Relaxed crystal structures

BaCuSi2O6 (I4/mmm), relaxed in r2SCAN+U:
{"group": "I4/mmm", "cell": {"a": 7.122, "c": 10.963}, "sites": [["Ba", "4d", 0, 0.5, 0.25], ["Cu", "4e", 0, 0, 0.3753], ["Si", "8h", 0.2263, 0.2263, 0], ["O", "8i", 0.2647, 0, 0], ["O", "16m", 0.1918, 0.1918, 0.3743]]}

Cu3Ge2Ta2O12 (Pn-3), relaxed in r2SCAN+U:
{"group": "Pn-3", "origin": 2, "cell": {"a": 7.339}, "sites": [["Cu", "6d", 0.25, 0.75, 0.75], ["Ge", "4b", 0, 0, 0], ["Ta", "4c", 0.5, 0.5, 0.5], ["O", "24h", 0.2435, 0.437, 0.5583]]}

Cu3Sn2Ta2O12 (Pn-3), relaxed in r2SCAN+U:
{"group": "Pn-3", "origin": 2, "cell": {"a": 7.573}, "sites": [["Cu", "6d", 0.25, 0.75, 0.75], ["Sn", "4b", 0, 0, 0], ["Ta", "4c", 0.5, 0.5, 0.5], ["O", "24h", 0.2551, 0.4308, 0.5644]]}

Cu3Ge2Nb2O12 (Pn-3), relaxed in r2SCAN+U:
{"group": "Pn-3", "origin": 2, "cell": {"a": 7.341}, "sites": [["Cu", "6d", 0.25, 0.75, 0.75], ["Ge", "4b", 0, 0, 0], ["Nb", "4c", 0.5, 0.5, 0.5], ["O", "24h", 0.2433, 0.4367, 0.5585]]}

Cu3Ge2Nb2O12 (Pn-3), relaxed in r2SCANh:
{"group": "Pn-3", "origin": 2, "cell": {"a": 7.315}, "sites": [["Cu", "6d", 0.25, 0.75, 0.75], ["Ge", "4b", 0, 0, 0], ["Nb", "4c", 0.5, 0.5, 0.5], ["O", "24h", 0.2433, 0.4365, 0.5587]]}

Cu3Al2W2O12 (Pn-3), relaxed in r2SCAN+U:
{"group": "Pn-3", "origin": 2, "cell": {"a": 7.263}, "sites": [["Cu", "6d", 0.25, 0.75, 0.75], ["Al", "4b", 0, 0, 0], ["W", "4c", 0.5, 0.5, 0.5], ["O", "24h", 0.2491, 0.438, 0.5565]]}

CuAlBO4 (Pnma), relaxed in r2SCAN+U:
{"group": "Pbnm", "cell": {"a": 4.324, "b": 10.181, "c": 5.547}, "sites": [["Al", "4a", 0, 0, 0], ["Cu", "4c", 1.0025, 0.2718, 0.25], ["B", "4c", 0.413, 0.087, 0.25], ["O", "4c", 0.7384, 0.0727, 0.25], ["O", "4c", 0.2539, 0.4528, 0.25], ["O", "8d", 0.2643, 0.1516, 0.0351]]}

Cu3Ge2Nb2O12 (P-1), relaxed in r2SCAN+U:
{"group": "P-1", "cell": {"a": 8.915, "b": 7.369, "c": 5.092, "alpha": 126.26, "beta": 120.93, "gamma": 63.98}, "sites": [["Cu", "1c", 0, 0.5, 0], ["Cu", "2i", 0.3595, 0.2029, 0.0965], ["Nb", "2i", 0.6642, 0.3066, 1.0109], ["Ge", "2i", 0.1239, 0.2168, 0.414], ["O", "2i", 0.1352, 0.255, 0.118], ["O", "2i", 0.5391, 0.5933, 0.3263], ["O", "2i", 0.7886, 0.5845, 0.1336], ["O", "2i", 0.2373, 0.9416, 0.3588], ["O", "2i", 0.4349, 0.8743, 0.0059], ["O", "2i", 0.9005, 0.2707, 0.3602]]}

Mg3Ge2Nb2O12 (P-1), relaxed in r2SCAN+U:
{"group": "P-1", "cell": {"a": 8.021, "b": 6.147, "c": 5.753, "alpha": 122.05, "beta": 114.36, "gamma": 77.44}, "sites": [["Mg", "1c", 0, 0.5, 0], ["Mg", "2i", 0.3213, 0.1667, 0.0005], ["Nb", "2i", 0.6545, 0.2975, 0.9519], ["Ge", "2i", 0.0833, 0.1813, 0.3667], ["O", "2i", 0.1552, 0.3202, 0.2303], ["O", "2i", 0.4878, 0.4919, 0.2091], ["O", "2i", 0.8315, 0.653, 0.2421], ["O", "2i", 0.17, 0.8568, 0.2574], ["O", "2i", 0.487, 0.9751, 0.2107], ["O", "2i", 0.8414, 0.1741, 0.2405]]}

Cu3Ge2Nb2O12 (C2/m), relaxed in r2SCAN+U:
{"group": "I2/m", "cell": {"a": 7.334, "b": 7.374, "c": 7.353, "beta": 89.1}, "sites": [["Cu", "2b", 0, 0.5, 0], ["Cu", "2d", 0.5, 0, 0], ["Cu", "2c", 0.5, 0.5, 0], ["Ge", "4e", 0.25, 0.25, 0.25], ["Nb", "4f", 0.25, 0.25, 0.75], ["O", "8j", 0.007, 0.1864, 0.3086], ["O", "8j", 0.1868, 0.3086, 0.0057], ["O", "4i", 0.312, 0, 0.187], ["O", "4i", 0.6912, 0, 0.1845]]}
